Relaxed structures from a DFT study of SiH4 adsorbed on β-Si3N4(10-10) with 4.5 NH2 and 4.5 NH per nm²

They can include metastable forms and reference structures, such as a clean host or a free molecule. Learned potentials proposed many of the starting structures, and made any amorphous part.

A slab (H34N54Si37), relaxed in r2SCAN+rVV10 with the first 48 atoms held:
125
Lattice="11.5584 0 0 -1.5723 11.451 0 0 0 26" pbc="T T F"
H 10.957 0.417 5
H 8.768 2.325 5
H 6.58 4.234 5
H 4.391 6.143 5
H 2.203 8.051 5
H 0.014 9.96 5
H 4.838 0.961 6.159
H 2.649 2.869 6.159
H 0.461 4.778 6.159
H 9.831 6.686 6.159
H 7.642 8.595 6.159
H 5.454 10.504 6.159
Si 10.872 0.317 6.477
Si 8.683 2.225 6.477
Si 6.495 4.134 6.477
Si 4.306 6.042 6.477
Si 2.118 7.951 6.477
Si -0.071 9.859 6.477
N 5.232 0.477 6.955
N 9.247 0.663 6.975
N 3.044 2.386 6.955
N 7.058 2.571 6.975
N 0.855 4.294 6.955
N 4.87 4.48 6.975
N 10.225 6.203 6.955
N 2.681 6.388 6.975
N 8.037 8.111 6.955
N 0.493 8.297 6.975
N 5.848 10.02 6.955
N 9.863 10.205 6.975
N 0.355 1.511 7.179
N 9.725 3.42 7.179
N 7.536 5.328 7.179
N 5.348 7.237 7.179
N 3.159 9.145 7.179
N 0.971 11.054 7.179
Si 1.998 1.187 7.629
Si -0.191 3.095 7.629
Si 9.18 5.003 7.629
Si 6.991 6.912 7.629
Si 4.803 8.82 7.629
Si 2.614 10.729 7.629
Si 6.138 1.516 7.997
Si 3.95 3.425 7.997
Si 1.761 5.333 7.997
Si -0.427 7.242 7.997
Si 8.943 9.15 7.997
Si 6.754 11.059 7.997
N 7.25 0.599 8.945
N 5.062 2.508 8.946
N 2.875 4.419 8.945
N 0.685 6.325 8.945
N 10.055 8.233 8.946
N 7.866 10.142 8.945
N 2.125 1.266 9.358
N -0.064 3.175 9.357
N 9.305 5.083 9.357
N 7.118 6.993 9.358
N 4.93 8.901 9.358
N 2.742 10.809 9.359
Si 3.239 0.341 10.309
Si 1.048 2.249 10.308
Si 10.419 4.157 10.307
Si 8.232 6.067 10.308
Si 6.044 7.976 10.309
Si 3.855 9.884 10.31
Si 7.368 0.722 10.672
Si 5.18 2.631 10.673
Si 2.989 4.538 10.673
Si 0.802 6.447 10.672
Si 10.171 8.355 10.673
Si 7.983 10.265 10.672
N 9 0.388 11.148
N 6.811 2.296 11.147
N 9.616 9.929 11.148
N 4.622 4.203 11.154
N 2.434 6.112 11.15
N 0.246 8.02 11.151
N 4.139 1.416 11.31
N 1.954 3.317 11.31
N -0.238 5.232 11.299
N 9.132 7.141 11.309
N 6.944 9.05 11.309
N 4.755 10.958 11.309
N 0.155 1.205 11.364
N 9.526 3.115 11.366
N 7.337 5.022 11.363
N 5.147 6.931 11.363
N 2.96 8.84 11.367
N 0.772 10.75 11.366
Si 10.086 1.541 11.846
Si 7.898 3.449 11.844
Si 5.711 5.36 11.843
Si 3.52 7.266 11.844
Si 1.331 9.176 11.844
Si -0.858 11.084 11.846
H 4.529 0.953 12.121
H 2.393 2.817 12.074
H 0.113 4.795 12.142
H 9.515 6.682 12.125
H 7.332 8.589 12.122
H 5.143 10.498 12.123
N 10.041 1.285 13.555
N 7.852 3.193 13.553
N 5.684 5.123 13.555
N 3.471 7.021 13.561
N 1.286 8.922 13.556
N -0.904 10.828 13.555
H 9.133 1.52 13.945
H 6.948 3.441 13.945
H 2.576 7.331 13.937
H 0.371 9.147 13.937
H 9.744 11.069 13.938
H 3.078 3.832 14.019
H 1.045 5.201 13.984
H 4.785 5.358 13.963
H 10.75 1.796 14.069
H 8.568 3.692 14.067
H 6.405 5.632 14.053
H 4.205 7.511 14.06
H 1.973 9.467 14.065
H -0.203 11.35 14.068
Si 1.875 4.259 14.764
H 1.059 3.05 15.069
H 2.272 4.889 16.047

A slab (H34N54Si37), relaxed in r2SCAN+rVV10 with the first 48 atoms held:
125
Lattice="11.5584 0 0 -1.5723 11.451 0 0 0 26" pbc="T T F"
H 10.957 0.417 5
H 8.768 2.325 5
H 6.58 4.234 5
H 4.391 6.143 5
H 2.203 8.051 5
H 0.014 9.96 5
H 4.838 0.961 6.159
H 2.649 2.869 6.159
H 0.461 4.778 6.159
H 9.831 6.686 6.159
H 7.642 8.595 6.159
H 5.454 10.504 6.159
Si 10.872 0.317 6.477
Si 8.683 2.225 6.477
Si 6.495 4.134 6.477
Si 4.306 6.042 6.477
Si 2.118 7.951 6.477
Si -0.071 9.859 6.477
N 5.232 0.477 6.955
N 9.247 0.663 6.975
N 3.044 2.386 6.955
N 7.058 2.571 6.975
N 0.855 4.294 6.955
N 4.87 4.48 6.975
N 10.225 6.203 6.955
N 2.681 6.388 6.975
N 8.037 8.111 6.955
N 0.493 8.297 6.975
N 5.848 10.02 6.955
N 9.863 10.205 6.975
N 0.355 1.511 7.179
N 9.725 3.42 7.179
N 7.536 5.328 7.179
N 5.348 7.237 7.179
N 3.159 9.145 7.179
N 0.971 11.054 7.179
Si 1.998 1.187 7.629
Si -0.191 3.095 7.629
Si 9.18 5.003 7.629
Si 6.991 6.912 7.629
Si 4.803 8.82 7.629
Si 2.614 10.729 7.629
Si 6.138 1.516 7.997
Si 3.95 3.425 7.997
Si 1.761 5.333 7.997
Si -0.427 7.242 7.997
Si 8.943 9.15 7.997
Si 6.754 11.059 7.997
N 7.25 0.6 8.946
N 5.064 2.511 8.945
N 2.874 4.417 8.945
N 0.685 6.325 8.945
N 10.055 8.233 8.945
N 7.866 10.142 8.945
N 2.125 1.267 9.357
N -0.065 3.174 9.357
N 9.307 5.084 9.358
N 7.118 6.993 9.358
N 4.93 8.901 9.359
N 2.741 10.808 9.358
Si 3.237 0.341 10.308
Si 1.049 2.248 10.307
Si 10.421 4.158 10.308
Si 8.232 6.067 10.309
Si 6.044 7.975 10.31
Si 3.855 9.883 10.309
Si 7.368 0.722 10.673
Si 5.177 2.629 10.673
Si 2.99 4.538 10.672
Si 0.801 6.447 10.673
Si 10.172 8.357 10.672
Si 7.984 10.265 10.671
N 9 0.387 11.147
N 0.246 8.021 11.148
N 9.616 9.93 11.147
N 6.81 2.295 11.154
N 4.622 4.203 11.15
N 2.434 6.112 11.151
N 4.143 1.408 11.31
N 1.951 3.323 11.299
N -0.238 5.232 11.309
N 9.133 7.141 11.309
N 6.944 9.05 11.309
N 4.755 10.959 11.31
N 0.156 1.207 11.367
N 9.526 3.114 11.363
N 7.336 5.023 11.363
N 5.149 6.932 11.367
N 2.96 8.841 11.367
N 0.771 10.748 11.364
Si 10.086 1.541 11.844
Si 7.899 3.451 11.843
Si 5.709 5.358 11.844
Si 3.519 7.267 11.844
Si 1.331 9.175 11.846
Si -0.857 11.084 11.847
H 4.587 0.904 12.07
H 2.301 2.887 12.142
H 0.145 4.774 12.126
H 9.52 6.681 12.123
H 7.331 8.59 12.123
H 5.145 10.496 12.122
N 10.04 1.284 13.553
N 7.871 3.214 13.556
N 5.659 5.112 13.56
N 3.475 7.015 13.556
N 1.284 8.919 13.555
N -0.902 10.826 13.555
H 9.136 1.531 13.945
H 4.763 5.416 13.936
H 2.56 7.241 13.937
H 0.373 9.158 13.938
H 9.748 11.06 13.945
H 5.268 1.917 14.014
H 3.232 3.28 13.987
H 6.973 3.452 13.963
H 10.755 1.783 14.068
H 8.593 3.722 14.053
H 6.39 5.605 14.061
H 4.163 7.557 14.065
H 1.984 9.443 14.068
H -0.194 11.337 14.07
Si 4.058 2.325 14.757
H 3.242 1.109 15.034
H 4.441 2.934 16.053

A slab (H34N54Si37), relaxed in r2SCAN+rVV10 with the first 48 atoms held:
125
Lattice="11.5584 0 0 -1.5723 11.451 0 0 0 26" pbc="T T F"
H 10.957 0.417 5
H 8.768 2.325 5
H 6.58 4.234 5
H 4.391 6.143 5
H 2.203 8.051 5
H 0.014 9.96 5
H 4.838 0.961 6.159
H 2.649 2.869 6.159
H 0.461 4.778 6.159
H 9.831 6.686 6.159
H 7.642 8.595 6.159
H 5.454 10.504 6.159
Si 10.872 0.317 6.477
Si 8.683 2.225 6.477
Si 6.495 4.134 6.477
Si 4.306 6.042 6.477
Si 2.118 7.951 6.477
Si -0.071 9.859 6.477
N 5.232 0.477 6.955
N 9.247 0.663 6.975
N 3.044 2.386 6.955
N 7.058 2.571 6.975
N 0.855 4.294 6.955
N 4.87 4.48 6.975
N 10.225 6.203 6.955
N 2.681 6.388 6.975
N 8.037 8.111 6.955
N 0.493 8.297 6.975
N 5.848 10.02 6.955
N 9.863 10.205 6.975
N 0.355 1.511 7.179
N 9.725 3.42 7.179
N 7.536 5.328 7.179
N 5.348 7.237 7.179
N 3.159 9.145 7.179
N 0.971 11.054 7.179
Si 1.998 1.187 7.629
Si -0.191 3.095 7.629
Si 9.18 5.003 7.629
Si 6.991 6.912 7.629
Si 4.803 8.82 7.629
Si 2.614 10.729 7.629
Si 6.138 1.516 7.997
Si 3.95 3.425 7.997
Si 1.761 5.333 7.997
Si -0.427 7.242 7.997
Si 8.943 9.15 7.997
Si 6.754 11.059 7.997
N 7.252 0.602 8.945
N 5.062 2.508 8.945
N 2.873 4.416 8.945
N 0.685 6.325 8.945
N 10.055 8.233 8.945
N 7.866 10.142 8.945
N 2.124 1.266 9.357
N -0.063 3.176 9.358
N 9.307 5.084 9.358
N 7.119 6.992 9.359
N 4.93 8.9 9.358
N 2.741 10.809 9.357
Si 3.237 0.34 10.307
Si 1.051 2.25 10.308
Si 10.421 4.159 10.309
Si 8.232 6.067 10.31
Si 6.043 7.975 10.309
Si 3.853 9.883 10.308
Si 7.366 0.721 10.673
Si 5.179 2.63 10.672
Si 2.99 4.539 10.672
Si 0.802 6.448 10.672
Si 10.172 8.356 10.672
Si 7.984 10.265 10.672
N 2.435 6.113 11.148
N 0.246 8.022 11.148
N 9.616 9.93 11.147
N 8.999 0.387 11.153
N 6.811 2.295 11.151
N 4.623 4.204 11.15
N 4.139 1.415 11.299
N 1.95 3.324 11.308
N -0.237 5.233 11.309
N 9.132 7.142 11.309
N 6.944 9.05 11.31
N 4.76 10.951 11.311
N 0.156 1.206 11.363
N 9.525 3.115 11.364
N 7.337 5.023 11.367
N 5.149 6.933 11.367
N 2.959 8.839 11.364
N 0.772 10.75 11.366
Si 10.088 1.543 11.843
Si 7.897 3.45 11.845
Si 5.708 5.359 11.844
Si 3.519 7.267 11.846
Si 1.332 9.176 11.847
Si -0.856 11.084 11.844
H 4.489 0.979 12.143
H 2.333 2.866 12.126
H 0.15 4.772 12.123
H 9.518 6.683 12.124
H 7.335 8.587 12.121
H 5.206 10.446 12.068
N 10.06 1.305 13.556
N 7.848 3.204 13.561
N 5.661 5.104 13.556
N 3.473 7.011 13.555
N 1.288 8.92 13.555
N -0.903 10.826 13.553
H 6.95 3.503 13.937
H 4.745 5.333 13.935
H 2.563 7.251 13.939
H 0.38 9.156 13.945
H 9.751 11.072 13.944
H 7.459 0 14.022
H 5.427 1.369 13.983
H 9.161 1.545 13.96
H 10.781 1.814 14.053
H 8.576 3.701 14.061
H 6.349 5.646 14.066
H 4.173 7.535 14.068
H 1.998 9.43 14.068
H -0.188 11.328 14.068
Si 6.247 0.415 14.759
H 3.854 10.653 15.037
H 6.627 1.026 16.056

A slab (H34N54Si37), relaxed in r2SCAN+rVV10 with the first 48 atoms held:
125
Lattice="11.5584 0 0 -1.5723 11.451 0 0 0 26" pbc="T T F"
H 10.957 0.417 5
H 8.768 2.325 5
H 6.58 4.234 5
H 4.391 6.143 5
H 2.203 8.051 5
H 0.014 9.96 5
H 4.838 0.961 6.159
H 2.649 2.869 6.159
H 0.461 4.778 6.159
H 9.831 6.686 6.159
H 7.642 8.595 6.159
H 5.454 10.504 6.159
Si 10.872 0.317 6.477
Si 8.683 2.225 6.477
Si 6.495 4.134 6.477
Si 4.306 6.042 6.477
Si 2.118 7.951 6.477
Si -0.071 9.859 6.477
N 5.232 0.477 6.955
N 9.247 0.663 6.975
N 3.044 2.386 6.955
N 7.058 2.571 6.975
N 0.855 4.294 6.955
N 4.87 4.48 6.975
N 10.225 6.203 6.955
N 2.681 6.388 6.975
N 8.037 8.111 6.955
N 0.493 8.297 6.975
N 5.848 10.02 6.955
N 9.863 10.205 6.975
N 0.355 1.511 7.179
N 9.725 3.42 7.179
N 7.536 5.328 7.179
N 5.348 7.237 7.179
N 3.159 9.145 7.179
N 0.971 11.054 7.179
Si 1.998 1.187 7.629
Si -0.191 3.095 7.629
Si 9.18 5.003 7.629
Si 6.991 6.912 7.629
Si 4.803 8.82 7.629
Si 2.614 10.729 7.629
Si 6.138 1.516 7.997
Si 3.95 3.425 7.997
Si 1.761 5.333 7.997
Si -0.427 7.242 7.997
Si 8.943 9.15 7.997
Si 6.754 11.059 7.997
N 7.253 0.605 8.944
N 5.063 2.508 8.946
N 2.873 4.415 8.945
N 0.684 6.323 8.943
N 10.053 8.233 8.943
N 7.866 10.142 8.945
N 2.124 1.264 9.359
N -0.062 3.175 9.358
N 9.308 5.085 9.358
N 7.119 6.995 9.358
N 4.928 8.9 9.36
N 2.741 10.809 9.36
Si 3.238 0.34 10.312
Si 1.051 2.248 10.31
Si 10.422 4.159 10.308
Si 8.233 6.069 10.307
Si 6.042 7.974 10.309
Si 3.853 9.884 10.312
Si 7.366 0.723 10.673
Si 5.181 2.631 10.674
Si 2.99 4.539 10.671
Si 0.802 6.448 10.668
Si 10.172 8.357 10.669
Si 7.987 10.266 10.67
N 9 0.387 11.147
N 4.622 4.204 11.149
N 2.434 6.113 11.142
N 0.246 8.023 11.136
N 9.618 9.932 11.145
N 6.812 2.296 11.157
N 4.147 1.411 11.302
N 1.951 3.324 11.308
N -0.237 5.234 11.307
N 9.132 7.144 11.307
N 6.944 9.051 11.31
N 4.769 10.946 11.318
N 0.156 1.206 11.368
N 9.527 3.114 11.36
N 7.335 5.026 11.358
N 5.148 6.934 11.369
N 2.959 8.841 11.372
N 0.775 10.75 11.376
Si 10.085 1.541 11.844
Si 7.901 3.456 11.842
Si 5.708 5.359 11.844
Si 3.517 7.265 11.848
Si 1.328 9.17 11.847
Si -0.856 11.084 11.849
H 5.277 10.398 12.007
H 2.328 2.871 12.131
H 0.151 4.774 12.121
H 9.518 6.685 12.123
H 7.339 8.586 12.118
H 4.485 0.982 12.155
N 1.257 8.881 13.549
N 10.035 1.287 13.554
N 7.879 3.235 13.555
N 5.662 5.102 13.554
N 3.459 6.988 13.553
N -0.907 10.825 13.557
H 9.13 1.542 13.941
H 4.748 5.336 13.933
H 2.541 7.214 13.928
H 0.338 9.101 13.923
H 6.981 3.491 13.956
H 8.603 3.748 14.044
H 9.75 11.076 13.952
H 6.913 0.75 14.144
H 10.748 1.794 14.065
H 6.356 5.632 14.068
H 4.146 7.514 14.08
H 1.941 9.404 14.082
H -0.182 11.306 14.075
H 3.057 11.378 14.223
H 4.891 9.809 14.303
Si 4.447 11.168 14.705
H 4.442 11.242 16.188
